Relaxed structures from a DFT study of these cases:
- HfCl4 adsorbed on a full inhibitor layer of ethanethiol (bound by EtSH + OH* → C2H5S* + H2O; 3.3 per nm²) on amorphous HfO2 with 6.7 OH per nm²
- the reaction O-H* + HfCl4 → O-HfCl3* + HCl at a full inhibitor layer of ethanethiol (bound by EtSH + OH* → C2H5S* + H2O; 3.3 per nm²) on amorphous HfO2 with 6.7 OH per nm²
- the reaction [C2H5S]* + HfCl4 → Cl* + [C2H5S]HfCl3 at a full inhibitor layer of ethanethiol (bound by EtSH + OH* → C2H5S* + H2O; 3.3 per nm²) on amorphous HfO2 with 6.7 OH per nm²
- the reaction HfCl4 → HfCl3* + Cl* at a full inhibitor layer of ethanethiol (bound by EtSH + OH* → C2H5S* + H2O; 3.3 per nm²) on amorphous HfO2 with 6.7 OH per nm²
- HfCl4 adsorbed on a full inhibitor layer of ethanethiol (bound by EtSH + OH* → C2H5S* + H2O; 3.3 per nm²), less one molecule per cell, on amorphous HfO2 with 6.7 OH per nm²
- the reaction [C2H5S]* + HfCl4 → Cl* + [C2H5S]HfCl3 at a full inhibitor layer of ethanethiol (bound by EtSH + OH* → C2H5S* + H2O; 3.3 per nm²), less one molecule per cell, on amorphous HfO2 with 6.7 OH per nm²
- the reaction O-H* + HfCl4 → O-HfCl3* + HCl at a full inhibitor layer of ethanethiol (bound by EtSH + OH* → C2H5S* + H2O; 3.3 per nm²), less one molecule per cell, on amorphous HfO2 with 6.7 OH per nm²

They can include metastable forms and reference structures, such as a clean host or a free molecule. Learned potentials proposed many of the starting structures, and made any amorphous part.

A slab (C6Cl4H26Hf29O60S3), relaxed in r2SCAN+rVV10 with the first 49 atoms held:
128
Lattice="11.0452 0 0 -0.3012 10.8186 0 0 0 30" pbc="T T F"
H 3.936 6.808 6
O 4.147 7.473 6.655
H 0.503 1.544 7.021
H 2.618 3.776 7.005
O 1.034 0.885 7.479
O 1.971 3.436 7.627
H 6.892 8.544 7.691
O 1.544 9.102 7.87
O 9.528 8.735 8.066
Hf 3.057 7.979 8.209
H 4.377 10.627 8.22
O 2.018 6.307 8.3
O 4.565 9.685 8.312
O 6.901 8.257 8.61
Hf -0.088 9.996 8.559
O 10.165 4.413 8.75
Hf 2.333 1.742 8.914
O 4.261 1.958 8.916
Hf 1.026 4.792 8.981
H 6.879 6.044 8.958
O 9.872 0.572 9.287
O 6.962 5.309 9.578
O 7.571 2.533 9.751
Hf 8.725 8.243 9.782
O 1.72 0.124 9.932
Hf 5.617 9.168 10.042
O 1.548 3.061 10.13
Hf 8.717 4.309 10.109
O 3.958 7.954 10.117
Hf 5.618 2.347 10.356
O 9.403 6.454 10.389
O 10.53 9.066 10.431
O 5.564 0.263 10.567
Hf 8.797 1.012 10.78
O 7.66 9.826 10.836
O 0.983 5.385 10.872
O 5.046 4.194 10.951
O 6.887 7.56 10.973
O 9.74 2.813 11.216
Hf 6.206 5.764 11.69
O 1.466 8.172 11.661
Hf 0.733 10.249 11.7
Hf -0.152 6.857 11.828
Hf 0.517 3.438 11.92
O 7.726 4.499 11.956
O 4.279 2.079 12.061
O 6.846 1.814 12.203
Hf 3.387 7.977 12.179
O 5.192 9.052 12.168
O 9.997 0.184 12.245
O 4.176 6.146 12.348
O 1.023 1.503 12.361
O 2.81 10.193 12.594
Hf 5.124 0.309 12.667
O 10.313 5.036 12.652
Hf 7.388 8.711 12.731
Hf 4.012 3.973 12.781
O 9.4 8.116 12.799
O 2.04 4.137 13.181
O 6.792 6.883 13.385
O 6.68 10.46 13.513
Hf 7.387 3.198 13.586
O 5.761 4.363 13.621
O 0.441 9.892 13.715
O 0.379 6.871 13.943
Hf 10.812 1.07 13.993
O 8.847 1.767 14.201
O -0.014 3.132 14.275
O 3.056 8.081 14.254
O 3.78 2.772 14.505
O 4.462 0.166 14.643
O 8.241 4.807 14.653
Hf 10.262 5.109 14.66
Hf 2.241 10.092 14.748
Hf 10.152 8.589 14.754
O 7.909 8.731 14.901
Hf 7.923 0.256 15.1
O 1.603 1.156 15.065
Hf 1.925 3.343 15.149
O 6.525 1.872 15.151
H 4.874 7.691 15.164
Hf 7.469 6.655 15.253
O 9.599 10.545 15.35
O 3.372 5.238 15.401
Hf 1.923 6.832 15.421
O 9.477 6.832 15.634
O 0.891 5.052 15.829
O 5.482 7.261 15.791
O 0.95 8.614 15.839
Hf 4.598 1.778 15.956
H 6.343 3.614 16.643
O 5.386 3.604 16.779
Hf 4.657 5.615 16.834
O 2.878 2.697 16.921
O 6.901 5.747 17.072
O 3.107 7.105 17.136
Cl 9.34 3.679 17.184
S 3.252 10.44 17.198
H 3.228 8.006 17.481
S 6.912 0.511 17.608
H 1.387 0.473 17.737
H 3.015 3.298 17.696
H 7.727 1.475 18.106
C 2.178 0.031 18.344
H 1.023 8.866 18.411
H 6.198 9.185 18.426
Hf 8.038 5.326 18.629
Cl 10.034 6.551 18.918
C 6.729 10.024 18.878
H 2.552 0.805 19.016
S 3.895 4.741 19.04
H 7.778 9.747 18.981
C 1.398 9.624 19.098
H 2.077 6.315 19.187
H 2.2 9.186 19.698
H 0.586 9.897 19.776
C 2.753 5.871 19.916
Cl 7.522 3.441 19.967
Cl 6.803 6.847 20.008
H 5.045 10.728 20.026
C 6.093 10.467 20.178
H 3.364 6.665 20.351
H 1.357 4.348 20.546
H 6.908 0.511 20.601
H 6.148 9.643 20.89
C 1.984 5.124 20.989
H 1.333 5.815 21.53
H 2.659 4.652 21.704

A slab (C6Cl3H25Hf29O60S3), relaxed in r2SCAN+rVV10 with the first 49 atoms held:
126
Lattice="11.0452 0 0 -0.3012 10.8186 0 0 0 30" pbc="T T F"
H 3.936 6.808 6
O 4.147 7.473 6.655
H 0.503 1.544 7.021
H 2.618 3.776 7.005
O 1.034 0.885 7.479
O 1.971 3.436 7.627
H 6.892 8.544 7.691
O 1.544 9.102 7.87
O 9.528 8.735 8.066
Hf 3.057 7.979 8.209
H 4.377 10.627 8.22
O 2.018 6.307 8.3
O 4.565 9.685 8.312
O 6.901 8.257 8.61
Hf -0.088 9.996 8.559
O 10.165 4.413 8.75
Hf 2.333 1.742 8.914
O 4.261 1.958 8.916
Hf 1.026 4.792 8.981
H 6.879 6.044 8.958
O 9.872 0.572 9.287
O 6.962 5.309 9.578
O 7.571 2.533 9.751
Hf 8.725 8.243 9.782
O 1.72 0.124 9.932
Hf 5.617 9.168 10.042
O 1.548 3.061 10.13
Hf 8.717 4.309 10.109
O 3.958 7.954 10.117
Hf 5.618 2.347 10.356
O 9.403 6.454 10.389
O 10.53 9.066 10.431
O 5.564 0.263 10.567
Hf 8.797 1.012 10.78
O 7.66 9.826 10.836
O 0.983 5.385 10.872
O 5.046 4.194 10.951
O 6.887 7.56 10.973
O 9.74 2.813 11.216
Hf 6.206 5.764 11.69
O 1.466 8.172 11.661
Hf 0.733 10.249 11.7
Hf -0.152 6.857 11.828
Hf 0.517 3.438 11.92
O 7.726 4.499 11.956
O 4.279 2.079 12.061
O 6.846 1.814 12.203
Hf 3.387 7.977 12.179
O 5.192 9.052 12.168
O 9.966 0.183 12.26
O 4.158 6.147 12.348
O 1.001 1.493 12.36
O 10.322 5.032 12.646
O 2.796 10.195 12.597
Hf 5.135 0.317 12.689
Hf 7.401 8.736 12.719
Hf 4.029 3.964 12.799
O 9.401 8.091 12.822
O 2.056 4.128 13.191
O 6.741 6.925 13.336
Hf 7.379 3.197 13.594
O 5.78 4.429 13.607
O 6.669 10.432 13.576
O 0.411 9.869 13.728
Hf 10.785 1.066 14
O 0.306 6.864 14.005
O 8.857 1.821 14.271
O 0.005 3.139 14.273
O 3.038 8.068 14.251
O 3.83 2.792 14.543
O 4.423 0.189 14.646
O 8.265 4.817 14.66
Hf 10.292 5.061 14.651
Hf 10.156 8.576 14.804
Hf 2.232 10.111 14.751
O 7.953 8.628 14.908
O 6.483 1.94 15.03
H 4.811 7.56 15.041
O 1.587 1.164 15.053
Hf 7.891 0.3 15.165
Hf 1.976 3.318 15.163
Hf 7.404 6.661 15.17
O 9.569 10.527 15.336
Hf 1.936 6.836 15.445
O 3.388 5.236 15.471
O 5.438 7.192 15.69
O 0.924 5.054 15.825
O 9.437 6.713 15.902
O 0.929 8.593 15.864
Hf 4.674 1.737 16.021
O 5.439 3.667 16.833
O 2.926 2.693 16.944
Hf 4.67 5.628 16.879
H 6.39 3.618 16.994
O 7.004 5.983 17.135
O 3.123 7.157 17.135
S 3.121 10.432 17.202
Cl 9.678 3.815 17.269
S 6.76 0.514 17.415
H 3.216 8.076 17.451
H 0.759 10.575 17.602
H 3.077 3.296 17.712
H 5.576 9.132 17.766
Hf 8.783 5.961 17.917
C 1.634 10.774 18.223
H 7.279 9.258 18.257
C 6.301 9.737 18.311
H 1.96 1.02 18.452
Cl 9.711 8.044 18.61
H 1.913 6.282 18.973
S 3.847 4.846 19.102
H 1.587 8.855 19.219
C 1.618 9.916 19.473
C 5.878 9.958 19.748
C 2.473 5.842 19.797
H 4.915 10.469 19.793
H 1.119 4.179 20.09
Cl 8.208 5.249 20.074
H 0.728 10.139 20.065
H 2.498 10.1 20.093
H 5.784 8.995 20.257
H 6.612 10.561 20.283
H 2.917 6.656 20.371
C 1.577 4.983 20.671
H 0.777 5.592 21.099
H 2.139 4.53 21.489

A slab (C6Cl4H26Hf29O60S3), relaxed in r2SCAN+rVV10 with the first 49 atoms held:
128
Lattice="11.0452 0 0 -0.3012 10.8186 0 0 0 30" pbc="T T F"
H 3.936 6.808 6
O 4.147 7.473 6.655
H 0.503 1.544 7.021
H 2.618 3.776 7.005
O 1.034 0.885 7.479
O 1.971 3.436 7.627
H 6.892 8.544 7.691
O 1.544 9.102 7.87
O 9.528 8.735 8.066
Hf 3.057 7.979 8.209
H 4.377 10.627 8.22
O 2.018 6.307 8.3
O 4.565 9.685 8.312
O 6.901 8.257 8.61
Hf -0.088 9.996 8.559
O 10.165 4.413 8.75
Hf 2.333 1.742 8.914
O 4.261 1.958 8.916
Hf 1.026 4.792 8.981
H 6.879 6.044 8.958
O 9.872 0.572 9.287
O 6.962 5.309 9.578
O 7.571 2.533 9.751
Hf 8.725 8.243 9.782
O 1.72 0.124 9.932
Hf 5.617 9.168 10.042
O 1.548 3.061 10.13
Hf 8.717 4.309 10.109
O 3.958 7.954 10.117
Hf 5.618 2.347 10.356
O 9.403 6.454 10.389
O 10.53 9.066 10.431
O 5.564 0.263 10.567
Hf 8.797 1.012 10.78
O 7.66 9.826 10.836
O 0.983 5.385 10.872
O 5.046 4.194 10.951
O 6.887 7.56 10.973
O 9.74 2.813 11.216
Hf 6.206 5.764 11.69
O 1.466 8.172 11.661
Hf 0.733 10.249 11.7
Hf -0.152 6.857 11.828
Hf 0.517 3.438 11.92
O 7.726 4.499 11.956
O 4.279 2.079 12.061
O 6.846 1.814 12.203
Hf 3.387 7.977 12.179
O 5.192 9.052 12.168
O 9.994 0.186 12.245
O 1.019 1.507 12.351
O 4.177 6.144 12.361
O 10.312 5.043 12.64
O 2.813 10.19 12.591
Hf 5.135 0.297 12.667
Hf 7.384 8.729 12.745
Hf 4.046 3.954 12.798
O 9.406 8.115 12.799
O 2.074 4.137 13.176
O 6.79 6.89 13.384
O 6.664 10.472 13.53
Hf 7.423 3.184 13.562
O 5.781 4.368 13.609
O 0.439 9.897 13.71
Hf 10.811 1.079 13.986
O 0.382 6.841 13.978
O 8.874 1.776 14.215
O 0.025 3.172 14.247
O 3.037 8.081 14.266
O 4.458 0.146 14.647
O 8.262 4.813 14.581
Hf 10.229 5.12 14.65
O 3.829 2.81 14.701
Hf 10.124 8.58 14.758
Hf 2.227 10.119 14.753
O 7.896 8.747 14.891
O 1.631 1.177 15.024
Hf 7.96 0.214 15.142
O 6.549 1.967 15.071
Hf 1.941 3.365 15.127
Hf 7.398 6.577 15.24
H 4.834 7.631 15.255
O 9.631 10.537 15.35
Hf 1.911 6.896 15.459
O 3.181 5.203 15.557
O 9.414 6.825 15.613
O 5.433 7.118 15.82
O 0.923 8.661 15.85
Hf 4.845 1.662 15.971
O 0.744 5.108 16.055
O 6.598 5.244 16.668
Cl 9.365 3.575 16.993
H 7.108 4.493 16.997
O 1.443 2.872 17.103
Hf 4.55 5.597 17.052
O 3.084 7.205 17.139
O 4.678 3.356 17.28
S 3.128 10.548 17.252
S 6.865 0.476 17.394
H 1.36 1.948 17.361
H 3.23 8.073 17.544
H 1.084 0.112 17.643
H 5.947 8.984 17.748
H 8.477 9.018 17.695
Hf 0.375 4.406 18.083
H 4.55 3.18 18.221
C 1.951 0.032 18.308
C 6.52 9.712 18.322
C 7.923 9.219 18.617
Cl 10.618 6.542 18.717
H 2.105 0.975 18.838
H 1.289 8.773 18.789
Cl 2.656 4.87 18.941
S 5.567 6.441 19.162
H 7.869 8.284 19.179
H 5.971 9.923 19.241
H 8.49 9.952 19.192
C 1.429 9.726 19.3
H 4.161 8.32 19.638
Cl -0.08 2.998 19.925
H 0.529 9.928 19.885
H 2.27 9.641 19.988
C 4.434 7.424 20.203
H 3.521 6.857 20.383
H 6.018 8.378 21.336
C 5.104 7.809 21.511
H 5.372 6.92 22.083
H 4.43 8.418 22.119

A slab (C6Cl4H26Hf29O60S3), relaxed in r2SCAN+rVV10 with the first 49 atoms held:
128
Lattice="11.0452 0 0 -0.3012 10.8186 0 0 0 30" pbc="T T F"
H 3.936 6.808 6
O 4.147 7.473 6.655
H 0.503 1.544 7.021
H 2.618 3.776 7.005
O 1.034 0.885 7.479
O 1.971 3.436 7.627
H 6.892 8.544 7.691
O 1.544 9.102 7.87
O 9.528 8.735 8.066
Hf 3.057 7.979 8.209
H 4.377 10.627 8.22
O 2.018 6.307 8.3
O 4.565 9.685 8.312
O 6.901 8.257 8.61
Hf -0.088 9.996 8.559
O 10.165 4.413 8.75
Hf 2.333 1.742 8.914
O 4.261 1.958 8.916
Hf 1.026 4.792 8.981
H 6.879 6.044 8.958
O 9.872 0.572 9.287
O 6.962 5.309 9.578
O 7.571 2.533 9.751
Hf 8.725 8.243 9.782
O 1.72 0.124 9.932
Hf 5.617 9.168 10.042
O 1.548 3.061 10.13
Hf 8.717 4.309 10.109
O 3.958 7.954 10.117
Hf 5.618 2.347 10.356
O 9.403 6.454 10.389
O 10.53 9.066 10.431
O 5.564 0.263 10.567
Hf 8.797 1.012 10.78
O 7.66 9.826 10.836
O 0.983 5.385 10.872
O 5.046 4.194 10.951
O 6.887 7.56 10.973
O 9.74 2.813 11.216
Hf 6.206 5.764 11.69
O 1.466 8.172 11.661
Hf 0.733 10.249 11.7
Hf -0.152 6.857 11.828
Hf 0.517 3.438 11.92
O 7.726 4.499 11.956
O 4.279 2.079 12.061
O 6.846 1.814 12.203
Hf 3.387 7.977 12.179
O 5.192 9.052 12.168
O 9.994 0.186 12.244
O 1.019 1.506 12.349
O 4.176 6.142 12.359
O 10.311 5.042 12.639
O 2.813 10.189 12.59
Hf 5.138 0.297 12.667
Hf 7.385 8.728 12.744
Hf 4.046 3.954 12.799
O 9.405 8.114 12.8
O 2.073 4.136 13.179
O 6.787 6.891 13.384
O 6.667 10.471 13.528
Hf 7.424 3.185 13.564
O 5.78 4.365 13.611
O 0.438 9.895 13.709
Hf 10.81 1.078 13.985
O 0.384 6.838 13.977
O 8.874 1.776 14.214
O 0.023 3.171 14.244
O 3.036 8.079 14.266
O 4.46 0.145 14.643
O 8.258 4.818 14.581
Hf 10.227 5.12 14.648
O 3.826 2.809 14.708
Hf 2.228 10.118 14.749
Hf 10.125 8.581 14.759
O 7.896 8.746 14.893
O 1.631 1.176 15.017
Hf 7.959 0.215 15.142
O 6.549 1.962 15.065
Hf 1.936 3.36 15.13
Hf 7.401 6.586 15.24
H 4.833 7.639 15.26
O 9.631 10.537 15.348
Hf 1.91 6.894 15.462
O 3.181 5.198 15.568
O 9.418 6.826 15.612
O 5.432 7.125 15.825
O 0.922 8.659 15.849
Hf 4.848 1.662 15.971
O 0.74 5.103 16.055
O 6.613 5.276 16.689
Cl 9.355 3.567 16.986
H 7.128 4.528 17.02
O 1.43 2.862 17.1
Hf 4.553 5.602 17.054
O 3.086 7.211 17.14
S 3.135 10.545 17.239
O 4.704 3.36 17.273
S 6.865 0.469 17.395
H 1.366 1.941 17.373
H 3.253 8.086 17.523
H 1.096 0.116 17.674
H 5.964 8.961 17.672
H 8.494 9.028 17.771
Hf 0.365 4.397 18.082
H 4.725 3.192 18.224
C 1.975 0.017 18.322
C 6.492 9.685 18.292
Cl 10.596 6.529 18.721
H 1.282 8.755 18.75
C 7.883 9.208 18.661
H 2.143 0.948 18.87
Cl 2.639 4.867 18.925
S 5.556 6.39 19.192
H 7.808 8.267 19.209
H 5.882 9.869 19.177
C 1.467 9.685 19.287
H 8.405 9.942 19.278
Cl 10.958 2.984 19.923
H 3.407 7.227 19.929
H 2.338 9.557 19.933
H 0.598 9.887 19.918
C 4.394 7.145 20.386
H 4.765 8.157 20.571
H 3.941 5.358 21.512
C 4.325 6.363 21.686
H 5.314 6.276 22.139
H 3.662 6.864 22.396

A slab (C6Cl4H26Hf29O60S3), relaxed in r2SCAN+rVV10 with the first 49 atoms held:
128
Lattice="11.0452 0 0 -0.3012 10.8186 0 0 0 30" pbc="T T F"
H 3.936 6.808 6
O 4.147 7.473 6.655
H 0.503 1.544 7.021
H 2.618 3.776 7.005
O 1.034 0.885 7.479
O 1.971 3.436 7.627
H 6.892 8.544 7.691
O 1.544 9.102 7.87
O 9.528 8.735 8.066
Hf 3.057 7.979 8.209
H 4.377 10.627 8.22
O 2.018 6.307 8.3
O 4.565 9.685 8.312
O 6.901 8.257 8.61
Hf -0.088 9.996 8.559
O 10.165 4.413 8.75
Hf 2.333 1.742 8.914
O 4.261 1.958 8.916
Hf 1.026 4.792 8.981
H 6.879 6.044 8.958
O 9.872 0.572 9.287
O 6.962 5.309 9.578
O 7.571 2.533 9.751
Hf 8.725 8.243 9.782
O 1.72 0.124 9.932
Hf 5.617 9.168 10.042
O 1.548 3.061 10.13
Hf 8.717 4.309 10.109
O 3.958 7.954 10.117
Hf 5.618 2.347 10.356
O 9.403 6.454 10.389
O 10.53 9.066 10.431
O 5.564 0.263 10.567
Hf 8.797 1.012 10.78
O 7.66 9.826 10.836
O 0.983 5.385 10.872
O 5.046 4.194 10.951
O 6.887 7.56 10.973
O 9.74 2.813 11.216
Hf 6.206 5.764 11.69
O 1.466 8.172 11.661
Hf 0.733 10.249 11.7
Hf -0.152 6.857 11.828
Hf 0.517 3.438 11.92
O 7.726 4.499 11.956
O 4.279 2.079 12.061
O 6.846 1.814 12.203
Hf 3.387 7.977 12.179
O 5.192 9.052 12.168
O 9.958 0.179 12.259
O 0.996 1.493 12.344
O 4.17 6.148 12.359
O 10.297 5.033 12.604
O 2.803 10.187 12.593
Hf 5.125 0.313 12.674
Hf 7.376 8.73 12.737
Hf 4.041 3.96 12.812
O 9.392 8.105 12.795
O 2.061 4.12 13.194
O 6.816 6.878 13.377
Hf 7.378 3.186 13.615
O 5.786 4.42 13.619
O 6.636 10.459 13.558
O 0.412 9.878 13.704
O 0.395 6.85 13.921
Hf 10.764 1.065 13.98
O -0.019 3.136 14.247
O 8.828 1.785 14.278
O 3.031 8.072 14.263
O 3.843 2.823 14.601
Hf 10.297 5.125 14.586
O 4.404 0.186 14.651
O 8.32 4.732 14.734
Hf 10.12 8.591 14.744
Hf 2.203 10.082 14.74
O 7.898 8.711 14.896
O 1.563 1.148 15.012
O 6.458 2.001 15.128
Hf 1.94 3.297 15.14
H 4.853 7.67 15.148
Hf 7.894 0.24 15.164
Hf 7.469 6.619 15.229
Hf 1.903 6.827 15.428
O 9.581 10.529 15.352
O 3.365 5.271 15.502
O 9.48 6.816 15.619
O 0.858 5.013 15.837
O 5.45 7.233 15.78
O 0.902 8.589 15.831
Hf 4.644 1.652 16.036
O 2.847 2.538 16.87
O 6.759 5.621 16.89
Hf 4.566 5.736 16.968
O 3.04 7.192 17.178
S 3.095 10.359 17.207
H 6.16 3.592 17.258
S 6.738 0.451 17.381
O 5.209 3.623 17.446
H 1.13 0.282 17.511
H 3.161 8.127 17.45
H 7.281 5.221 17.602
H 5.824 8.973 17.712
H 8.351 9.006 17.732
H 2.607 2.698 17.792
C 1.601 10.754 18.2
C 6.377 9.694 18.313
H 0.833 8.744 18.362
C 7.774 9.201 18.642
H 2.184 0.761 18.855
S 2.89 4.6 18.861
C 1.137 9.563 19.015
H 7.714 8.271 19.212
H 5.799 9.901 19.215
H 8.323 9.937 19.231
H 1.646 6.55 19.335
Cl 7.542 3.728 19.445
Cl 5.453 6.428 19.361
H 0.279 9.85 19.629
H 1.926 9.211 19.682
Hf 5.156 3.839 19.774
Cl 4.6 1.557 19.933
C 2.164 5.847 19.989
H 0.414 4.667 20.471
H 2.98 6.374 20.483
C 1.22 5.197 20.981
H 1.748 4.492 21.623
H 0.773 5.966 21.615
Cl 4.855 4.333 22.031

A slab (C4ClH21Hf28O60S2), relaxed in r2SCAN+rVV10 with the first 49 atoms held:
116
Lattice="11.0452 0 0 -0.3012 10.8186 0 0 0 30" pbc="T T F"
H 3.936 6.808 6
O 4.147 7.473 6.655
H 0.503 1.544 7.021
H 2.618 3.776 7.005
O 1.034 0.885 7.479
O 1.971 3.436 7.627
H 6.892 8.544 7.691
O 1.544 9.102 7.87
O 9.528 8.735 8.066
Hf 3.057 7.979 8.209
H 4.377 10.627 8.22
O 2.018 6.307 8.3
O 4.565 9.685 8.312
O 6.901 8.257 8.61
Hf -0.088 9.996 8.559
O 10.165 4.413 8.75
Hf 2.333 1.742 8.914
O 4.261 1.958 8.916
Hf 1.026 4.792 8.981
H 6.879 6.044 8.958
O 9.872 0.572 9.287
O 6.962 5.309 9.578
O 7.571 2.533 9.751
Hf 8.725 8.243 9.782
O 1.72 0.124 9.932
Hf 5.617 9.168 10.042
O 1.548 3.061 10.13
Hf 8.717 4.309 10.109
O 3.958 7.954 10.117
Hf 5.618 2.347 10.356
O 9.403 6.454 10.389
O 10.53 9.066 10.431
O 5.564 0.263 10.567
Hf 8.797 1.012 10.78
O 7.66 9.826 10.836
O 0.983 5.385 10.872
O 5.046 4.194 10.951
O 6.887 7.56 10.973
O 9.74 2.813 11.216
Hf 6.206 5.764 11.69
O 1.466 8.172 11.661
Hf 0.733 10.249 11.7
Hf -0.152 6.857 11.828
Hf 0.517 3.438 11.92
O 7.726 4.499 11.956
O 4.279 2.079 12.061
O 6.846 1.814 12.203
Hf 3.387 7.977 12.179
O 5.192 9.052 12.168
O 9.977 0.188 12.253
O 1.013 1.502 12.362
O 4.186 6.155 12.366
O 10.28 5.036 12.607
O 2.805 10.186 12.592
Hf 5.123 0.312 12.686
Hf 7.38 8.713 12.735
Hf 4.034 3.962 12.809
O 9.401 8.125 12.799
O 2.047 4.136 13.178
O 6.854 6.854 13.383
O 6.661 10.447 13.529
Hf 7.394 3.179 13.588
O 5.785 4.39 13.619
O 0.431 9.9 13.716
O 0.38 6.852 13.916
Hf 10.778 1.072 13.992
O -0.025 3.149 14.242
O 8.845 1.789 14.278
O 3.033 8.071 14.264
O 3.792 2.777 14.544
Hf 10.268 5.13 14.591
O 4.416 0.158 14.653
Hf 10.129 8.6 14.746
O 8.279 4.726 14.818
Hf 2.22 10.087 14.758
O 7.882 8.702 14.915
O 6.473 1.913 15.027
H 4.786 7.47 15.023
Hf 7.88 0.24 15.147
O 1.553 1.178 15.082
Hf 1.929 3.332 15.125
Hf 7.467 6.64 15.266
O 9.576 10.526 15.345
O 3.306 5.231 15.403
Hf 1.891 6.812 15.413
O 9.485 6.828 15.623
O 5.396 7.1 15.686
O 0.811 5.019 15.844
O 0.916 8.597 15.832
Hf 4.661 1.724 15.996
H 6.355 3.639 16.569
O 5.411 3.618 16.764
O 2.951 2.833 16.936
Hf 4.604 5.574 16.874
O 6.776 5.893 17.114
O 2.991 7.008 17.167
S 3.077 10.496 17.245
S 6.74 0.424 17.406
H 5.769 8.929 17.466
H 1.169 0.575 17.559
H 2.53 2.51 17.736
H 3.004 7.779 17.747
H 7.257 5.394 17.778
H 8.276 8.887 17.79
C 1.899 0.122 18.235
H 0.691 8.985 18.223
C 6.261 9.587 18.185
C 7.596 9.027 18.636
C 1.012 9.734 18.947
H 2.219 0.867 18.969
H 5.582 9.725 19.027
H 7.445 8.056 19.115
Cl 4.446 5.413 19.279
H 8.084 9.694 19.348
H 0.145 10.037 19.541
H 1.742 9.284 19.624
